Relaxed structures: Ia-3 Ho2O3(110) on F-43m InP(110)

2 cells of Ho2O3(110) on 6 of InP(110), with [001] along [1-1-1]; the film is strained by −2.9% and −2.9% in the plane and +2.9% along its normal. The learned potential PET-MAD placed the film on the substrate, for up to three pairs of terminations. DFT then relaxed up to 6 Å on each side of the interface, with the rest of the substrate held and the rest of the film rigid, and the same atoms of each slab alone.

The strained slab of Ia-3 Ho2O3(110) alone (80 Ho and 120 O atoms), relaxed in r2SCAN+rVV10:
200
Lattice="8.3241 5.886 0 -8.3241 11.772 0 0 0 32" pbc="T T F"
O -2.061 4.248 7.201
O -2.061 13.077 7.201
O 0.106 1.605 7.275
O 0.106 10.434 7.275
O 3.828 3.916 7.394
O 0.247 6.158 7.428
O -4.496 6.859 7.394
Ho -0.117 8.28 7.364
O 0.247 14.987 7.427
Ho -0.117 17.109 7.364
Ho 2.12 5.104 7.627
Ho 6.228 8.029 7.573
Ho -2.097 10.972 7.573
Ho 2.12 13.933 7.627
O 4.071 8.448 7.773
Ho 4.291 10.707 7.786
O -4.253 11.391 7.773
Ho -4.033 13.65 7.786
O 6.257 5.78 7.856
O -2.068 8.723 7.856
Ho -0.918 4.944 8.928
Ho -0.918 13.773 8.928
O 1.167 4.09 9.22
O 3.093 6.039 9.232
O -5.23 8.982 9.232
O 1.167 12.92 9.22
Ho 4.947 4.853 9.303
Ho -3.377 7.796 9.303
O 0.8 8.473 9.258
O -7.524 11.416 9.258
Ho 0.747 1.935 9.357
Ho 0.747 10.764 9.356
O -1.37 2.769 9.512
O -2.903 5.67 9.491
O 2.891 10.43 9.525
O -1.37 11.598 9.512
O -5.433 13.373 9.525
O -2.903 14.499 9.491
Ho 3.005 8.196 9.643
Ho -5.319 11.139 9.643
O 6.204 5.729 10.942
O -2.12 8.672 10.942
Ho 1.898 5.206 11.038
O -0.313 5.78 11.02
Ho 1.898 14.035 11.038
O -0.313 14.609 11.02
O 4.442 8.752 11.216
O -3.882 11.695 11.216
O 3.853 4.294 11.334
O -4.471 7.237 11.335
Ho -0.032 7.997 11.29
Ho 4.163 10.943 11.286
Ho -4.16 13.886 11.286
Ho -0.032 16.826 11.29
O 0.268 1.395 11.507
Ho 6.385 7.853 11.538
O 0.268 10.224 11.507
Ho -1.939 10.797 11.538
O 2.062 7.309 11.609
O -6.262 10.252 11.609
Ho 5.299 4.89 12.912
Ho -3.025 7.833 12.912
O 1.363 4.425 13.036
O 2.873 10.303 13.024
O -5.451 13.246 13.024
O 1.363 13.254 13.036
O -2.919 5.566 13.073
O -2.919 14.395 13.073
Ho -0.758 5.27 13.181
Ho 3.344 8.169 13.181
Ho -4.98 11.113 13.181
Ho -0.758 14.099 13.181
O -1.198 3.132 13.291
O 5.2 7.013 13.34
O -0.845 7.546 13.327
O -3.124 9.956 13.34
O -1.198 11.961 13.291
O -0.845 16.375 13.327
Ho 0.904 2.277 13.452
Ho 0.903 11.106 13.452
O 2.115 7.25 14.769
O -6.209 10.193 14.769
Ho 4.071 11.129 14.825
Ho -4.253 14.072 14.825
O 4.253 4.588 14.859
O -4.071 7.531 14.859
O -0.134 1.112 15.023
O -0.134 9.941 15.023
Ho 2.064 5.055 15.091
Ho 6.224 7.998 15.092
Ho -2.1 10.941 15.092
Ho 2.064 13.884 15.091
O 4.259 8.998 15.163
O -4.065 11.941 15.163
O -0.127 5.52 15.325
O -0.127 14.349 15.325
O 2.012 2.86 15.414
Ho 0.057 7.809 15.359
O 2.012 11.689 15.414
Ho 0.057 16.638 15.359
Ho 3.22 7.832 16.732
Ho -5.104 10.775 16.732
O -1.073 3.097 16.844
O -1.073 11.926 16.844
O -3.351 5.507 16.858
O 5.325 6.977 16.893
O -2.999 9.92 16.893
O -3.351 14.336 16.858
Ho 0.784 1.942 17.003
Ho 4.884 4.84 17.002
Ho -3.44 7.783 17.002
Ho 0.784 10.771 17.003
O 2.764 5.683 17.147
O -1.278 7.487 17.112
O -5.56 8.626 17.147
O -1.278 16.316 17.112
O 1.253 8.636 17.161
O -7.071 11.579 17.161
Ho -1.171 5.221 17.273
Ho -1.171 14.05 17.273
O 2.059 2.796 18.589
Ho 6.073 8.132 18.644
Ho -2.251 11.075 18.644
O 2.059 11.625 18.589
O 3.853 8.72 18.679
O -4.471 11.663 18.679
O 0.269 5.813 18.844
O 0.269 14.642 18.844
Ho -0.018 8 18.914
Ho 4.145 10.94 18.913
Ho -4.179 13.883 18.913
Ho -0.018 16.829 18.914
O -0.305 1.357 18.984
O -0.305 10.186 18.984
O 4.436 4.334 19.145
O -3.888 7.277 19.145
O -2.093 4.371 19.237
Ho 2.215 4.92 19.18
O -2.093 13.2 19.237
Ho 2.215 13.749 19.18
Ho 1.158 1.954 20.585
Ho 1.158 10.783 20.585
O -1.294 7.343 20.675
O 5.526 7.356 20.695
O 1.249 8.508 20.715
O -2.798 10.299 20.695
O -7.075 11.451 20.715
O -1.294 16.172 20.675
Ho 3.41 8.215 20.835
Ho -4.914 11.158 20.835
Ho -0.821 5.202 20.856
Ho -0.821 14.031 20.856
O 1.052 4.079 21.016
O 2.968 6.067 20.969
O -5.356 9.01 20.969
O 3.352 10.508 21.029
O 1.052 12.908 21.016
O -4.972 13.451 21.029
Ho 5.049 5.208 21.095
Ho -3.275 8.151 21.095
O 0.096 1.621 22.525
O -2.06 4.284 22.492
Ho -0.081 8.155 22.483
O 0.096 10.45 22.525
O -2.06 13.113 22.492
Ho -0.081 16.984 22.483
O 4.046 4.067 22.763
O 0.067 6.03 22.836
O -4.278 7.01 22.763
Ho 6.209 7.976 22.793
Ho -2.115 10.919 22.793
O 0.067 14.859 22.836
Ho 2.044 5.064 22.883
Ho 2.044 13.893 22.883
O 3.97 8.429 23.016
O -4.354 11.372 23.016
O 6.186 5.777 23.084
O -2.138 8.72 23.084
Ho 4.196 10.75 23.182
Ho -4.128 13.694 23.182
O 1.071 3.951 24.438
Ho -0.967 4.765 24.385
O 1.071 12.781 24.438
Ho -0.967 13.594 24.385
O 0.797 8.41 24.51
O -7.527 11.353 24.51
Ho 0.683 1.871 24.633
Ho 4.983 4.871 24.571
Ho -3.341 7.814 24.571
Ho 0.683 10.7 24.633
O 3.203 6.026 24.671
O -5.121 8.969 24.671
O -1.421 2.62 24.81
Ho 2.846 8.145 24.849
O 2.855 10.299 24.834
Ho -5.478 11.088 24.849
O -1.421 11.449 24.81
O -5.469 13.242 24.834
O -2.768 5.825 24.881
O -2.768 14.654 24.881
